Relaxed surfaces of MoGe2 (I4/mmm)

Miller indices refer to the conventional cell with roughly a = 3.3 Å, c = 8.2 Å. A slab's termination, or an adsorbate's site, needn't be the most stable one. Unless it was free, the lattice is the bulk crystal's, which may come from another functional.

A (001) slab with OH added as an adsorbate (Ge16HMo8O), relaxed in RPBE with the first 12 atoms held:
26
Lattice="6.711 0 0 0 6.711 0 0 0 21.442" pbc="T T F"
Ge 0 0 6.048
Ge 3.356 0 6.048
Ge 0 3.356 6.048
Ge 3.356 3.356 6.048
Mo 1.678 1.678 7.445
Mo 5.033 1.678 7.445
Mo 1.678 5.033 7.445
Mo 5.033 5.033 7.445
Ge 0 0 8.731
Ge 3.356 0 8.731
Ge 0 3.356 8.731
Ge 3.356 3.356 8.731
Ge 1.678 1.68 10.159
Ge 5.033 5.033 10.195
Ge 5.033 1.68 10.253
Ge 1.678 5.032 10.258
Mo 0.012 0.011 11.506
Mo 3.343 0.011 11.506
Mo 0.01 3.347 11.505
Mo 3.346 3.347 11.505
Ge 5.033 5.036 12.824
Ge 1.678 1.673 12.889
Ge 5.033 1.674 12.987
Ge 1.678 5.04 13.004
O 1.678 1.565 14.728
H 1.678 2.458 15.114
